Relaxed structures: P-3m1 Mg3Sb2(0001) on F-43m GaAs(111)A

3 cells of Mg3Sb2(0001) on 4 of GaAs(111)A, with [01-10] along [10-1]; the film is strained by +1.2% and +1.2% in the plane and −0.6% along its normal. The learned potential PET-MAD placed the film on the substrate, for up to three pairs of terminations. DFT then relaxed up to 6 Å on each side of the interface, with the rest of the substrate held and the rest of the film rigid, and the same atoms of each slab alone.

The interface (28 As, 28 Ga, 36 Mg and 24 Sb atoms), relaxed in r2SCAN+rVV10:
116
Lattice="7.9899 0 0 3.9949 6.9194 0 0 0 64" pbc="T T F"
Ga 7.988 0.003 7.169
As 3.997 2.302 8.034
As 5.909 5.815 8.448
As 7.989 2.205 8.459
As 10.079 5.814 8.454
Ga 3.997 0.145 9.116
Ga 2.13 3.381 9.111
Ga 5.86 3.387 9.116
Ga 4.004 6.919 9.677
As 5.996 3.461 11.644
As 9.984 3.462 11.641
As 7.991 6.913 11.643
As 3.994 6.918 11.98
Ga 1.998 1.153 12.533
Ga 5.992 1.153 12.533
Ga 3.995 4.613 12.533
Ga 7.99 4.613 12.533
As 1.998 1.153 14.979
As 5.992 1.153 14.979
As 3.995 4.613 14.979
As 7.99 4.613 14.979
Ga 3.995 2.307 15.795
Ga 7.99 2.307 15.795
Ga 5.992 5.766 15.795
Ga 9.987 5.766 15.795
As 3.995 2.307 18.241
As 7.99 2.307 18.241
As 5.992 5.766 18.241
As 9.987 5.766 18.241
Ga 0 0 19.056
Ga 3.995 0 19.056
Ga 1.998 3.46 19.056
Ga 5.992 3.46 19.056
As 0 0 21.503
As 3.995 0 21.503
As 1.998 3.46 21.503
As 5.992 3.46 21.503
Ga 1.998 1.153 22.318
Ga 5.992 1.153 22.318
Ga 3.995 4.613 22.318
Ga 7.99 4.613 22.318
As 2.023 1.07 24.761
As 6.054 1.225 24.761
As 3.914 4.641 24.757
As 8.002 4.614 24.774
Ga 3.993 2.316 25.471
Ga 8.106 2.318 25.617
Ga 5.954 5.659 25.61
Ga 9.93 5.867 25.619
As 3.987 2.322 27.961
As 5.77 5.584 28.047
As 8.259 2.196 28.055
As 9.972 6.067 28.056
Ga 6.22 3.274 28.701
Ga 10.027 3.762 28.709
Ga 7.724 6.83 28.677
Mg 0.024 0.004 29.541
Mg 3.982 2.326 30.61
Sb 2.633 0.041 31.353
Sb 6.63 2.312 31.369
Sb 2.68 4.635 31.367
Mg 7.98 4.641 31.745
Mg 1.538 2.193 33.015
Mg 5.101 4.514 33.023
Mg 5.296 0.293 33.051
Sb 7.97 0.041 34.649
Sb 7.969 4.658 34.731
Sb 3.972 2.348 34.798
Mg 2.643 0.041 35.706
Mg 6.638 2.348 35.706
Mg 10.633 4.654 35.706
Mg 7.967 0.038 37.634
Mg 3.972 2.345 37.634
Mg 7.967 4.651 37.634
Sb 2.64 0.041 38.619
Sb 6.636 2.347 38.619
Sb 10.63 4.654 38.619
Mg 5.306 0.041 40.25
Mg 9.301 2.347 40.25
Mg 5.306 4.654 40.25
Sb 7.97 0.041 41.877
Sb 3.975 2.347 41.877
Sb 7.97 4.654 41.877
Mg 2.643 0.041 42.863
Mg 6.638 2.348 42.863
Mg 10.633 4.654 42.863
Mg 7.967 0.038 44.791
Mg 3.972 2.345 44.791
Mg 7.967 4.651 44.791
Sb 2.64 0.041 45.776
Sb 6.636 2.347 45.776
Sb 10.63 4.654 45.776
Mg 5.306 0.041 47.407
Mg 9.301 2.347 47.407
Mg 5.306 4.654 47.407
Sb 7.97 0.041 49.034
Sb 3.975 2.347 49.034
Sb 7.97 4.654 49.034
Mg 2.643 0.041 50.02
Mg 6.638 2.348 50.02
Mg 10.633 4.654 50.02
Mg 7.967 0.038 51.948
Mg 3.972 2.345 51.948
Mg 7.967 4.651 51.948
Sb 2.641 0.04 52.932
Sb 6.636 2.346 52.932
Sb 10.631 4.652 52.932
Mg 5.318 0.043 54.505
Mg 9.313 2.349 54.505
Mg 5.318 4.656 54.505
Sb 7.971 0.042 56.237
Sb 3.976 2.349 56.237
Sb 7.971 4.655 56.237
Mg 2.644 0.044 56.897
Mg 6.639 2.35 56.897
Mg 10.634 4.657 56.897

The strained slab of P-3m1 Mg3Sb2(0001) alone (36 Mg and 24 Sb atoms), relaxed in r2SCAN+rVV10:
60
Lattice="7.9899 0 0 3.9949 6.9194 0 0 0 40.32" pbc="T T F"
Mg 7.902 0.073 6.995
Mg 3.918 2.367 6.959
Sb 2.547 0.128 7.725
Sb 6.538 2.324 7.732
Sb 10.643 4.67 7.722
Mg 7.914 4.689 7.934
Mg 5.392 0.292 9.521
Mg 1.421 2.176 9.496
Mg 5.005 4.679 9.482
Sb 7.945 4.692 11.098
Sb 7.944 0.079 11.187
Sb 3.946 2.384 11.194
Mg 2.615 0.08 12.135
Mg 6.61 2.387 12.135
Mg 10.605 4.693 12.135
Mg 7.939 0.077 14.063
Mg 3.944 2.383 14.063
Mg 7.939 4.69 14.063
Sb 2.613 0.08 15.049
Sb 6.608 2.386 15.049
Sb 10.602 4.693 15.049
Mg 5.278 0.079 16.68
Mg 9.273 2.386 16.68
Mg 5.278 4.692 16.68
Sb 7.942 0.08 18.307
Sb 3.947 2.386 18.307
Sb 7.942 4.693 18.307
Mg 2.615 0.08 19.293
Mg 6.61 2.387 19.293
Mg 10.605 4.693 19.293
Mg 7.939 0.077 21.221
Mg 3.944 2.383 21.221
Mg 7.939 4.69 21.221
Sb 2.613 0.08 22.206
Sb 6.608 2.386 22.206
Sb 10.602 4.693 22.206
Mg 5.278 0.079 23.837
Mg 9.273 2.386 23.837
Mg 5.278 4.692 23.837
Sb 7.942 0.08 25.464
Sb 3.947 2.386 25.464
Sb 7.942 4.693 25.464
Mg 2.615 0.08 26.45
Mg 6.61 2.387 26.45
Mg 10.605 4.693 26.45
Mg 7.939 0.077 28.378
Mg 3.944 2.383 28.378
Mg 7.939 4.69 28.378
Sb 2.613 0.078 29.362
Sb 6.608 2.385 29.362
Sb 10.603 4.691 29.362
Mg 5.29 0.082 30.934
Mg 9.285 2.388 30.934
Mg 5.29 4.695 30.934
Sb 7.943 0.081 32.667
Sb 3.948 2.388 32.667
Sb 7.943 4.694 32.667
Mg 2.616 0.083 33.327
Mg 6.611 2.389 33.327
Mg 10.605 4.696 33.327

The interface (28 As, 28 Ga, 36 Mg and 24 Sb atoms), relaxed in r2SCAN+rVV10:
116
Lattice="7.9899 0 0 3.9949 6.9194 0 0 0 64" pbc="T T F"
As 4.051 2.331 7.385
As 7.944 2.33 7.387
As 5.997 5.704 7.382
Ga 0.418 0.232 8.484
Ga 3.59 0.231 8.481
Ga 2.004 2.982 8.481
Ga 5.997 3.459 8.462
As 5.994 3.458 10.916
As 9.989 3.481 10.89
As 8.008 6.909 10.893
As 11.969 6.908 10.893
Ga 1.998 1.155 11.718
Ga 5.993 1.17 11.714
Ga 4.011 4.605 11.715
Ga 7.975 4.605 11.714
As 1.998 1.153 14.172
As 5.992 1.153 14.172
As 3.995 4.613 14.172
As 7.99 4.613 14.172
Ga 3.995 2.307 14.987
Ga 7.99 2.307 14.987
Ga 5.992 5.766 14.987
Ga 9.987 5.766 14.987
As 3.995 2.307 17.434
As 7.99 2.307 17.434
As 5.992 5.766 17.434
As 9.987 5.766 17.434
Ga 0 0 18.249
Ga 3.995 0 18.249
Ga 1.998 3.46 18.249
Ga 5.992 3.46 18.249
As 0 0 20.695
As 3.995 0 20.695
As 1.998 3.46 20.695
As 5.992 3.46 20.695
Ga 1.998 1.153 21.511
Ga 5.992 1.153 21.511
Ga 3.995 4.613 21.511
Ga 7.99 4.613 21.511
As 1.998 1.153 23.957
As 5.992 1.153 23.957
As 3.995 4.613 23.957
As 7.99 4.613 23.957
Ga 9.991 5.774 24.685
Ga 4.002 2.29 24.802
Ga 7.988 2.306 24.775
Ga 5.986 5.777 24.793
As 9.978 5.621 27.065
As 4.001 2.174 27.256
As 8.012 2.306 27.257
As 5.951 5.739 27.298
Ga 11.808 6.879 28.017
Ga 5.919 3.413 28.122
Ga 8.097 6.763 28.07
Ga 2.123 3.441 28.211
Mg 8.191 2.699 30.027
Mg 5.855 6.538 30.218
As 7.218 0.138 30.528
Mg 2.921 4.198 30.663
Sb 8.701 6.157 30.7
Sb 5.771 3.811 30.827
Sb 1.905 1.858 31.989
Mg 4.677 1.611 32.343
Mg 8.066 4.027 33.002
Mg 4.179 6.641 33.141
Sb 6.654 1.795 34.52
Sb 2.721 4.215 34.495
Sb 6.72 6.311 34.565
Mg 1.363 1.792 35.506
Mg 5.358 4.099 35.506
Mg 9.353 6.405 35.506
Mg 6.687 1.789 37.434
Mg 2.692 4.095 37.434
Mg 6.687 6.402 37.434
Sb 1.36 1.792 38.419
Sb 5.355 4.098 38.419
Sb 9.35 6.405 38.419
Mg 4.026 1.791 40.05
Mg 8.021 4.098 40.05
Mg 4.026 6.404 40.05
Sb 6.689 1.792 41.678
Sb 2.694 4.098 41.678
Sb 6.689 6.405 41.678
Mg 1.363 1.792 42.663
Mg 5.358 4.099 42.663
Mg 9.353 6.405 42.663
Mg 6.687 1.789 44.591
Mg 2.692 4.095 44.591
Mg 6.687 6.402 44.591
Sb 1.36 1.792 45.576
Sb 5.355 4.098 45.576
Sb 9.35 6.405 45.576
Mg 4.026 1.791 47.208
Mg 8.021 4.098 47.208
Mg 4.026 6.404 47.208
Sb 6.689 1.792 48.835
Sb 2.694 4.098 48.835
Sb 6.689 6.405 48.835
Mg 1.363 1.792 49.82
Mg 5.358 4.099 49.82
Mg 9.353 6.405 49.82
Mg 6.687 1.789 51.749
Mg 2.692 4.095 51.749
Mg 6.687 6.402 51.749
Sb 1.361 1.79 52.732
Sb 5.356 4.097 52.732
Sb 9.351 6.403 52.732
Mg 4.037 1.794 54.305
Mg 8.032 4.1 54.305
Mg 4.037 6.407 54.305
Sb 6.691 1.793 56.038
Sb 2.696 4.1 56.038
Sb 6.691 6.406 56.038
Mg 1.363 1.795 56.697
Mg 5.358 4.101 56.697
Mg 9.353 6.408 56.697
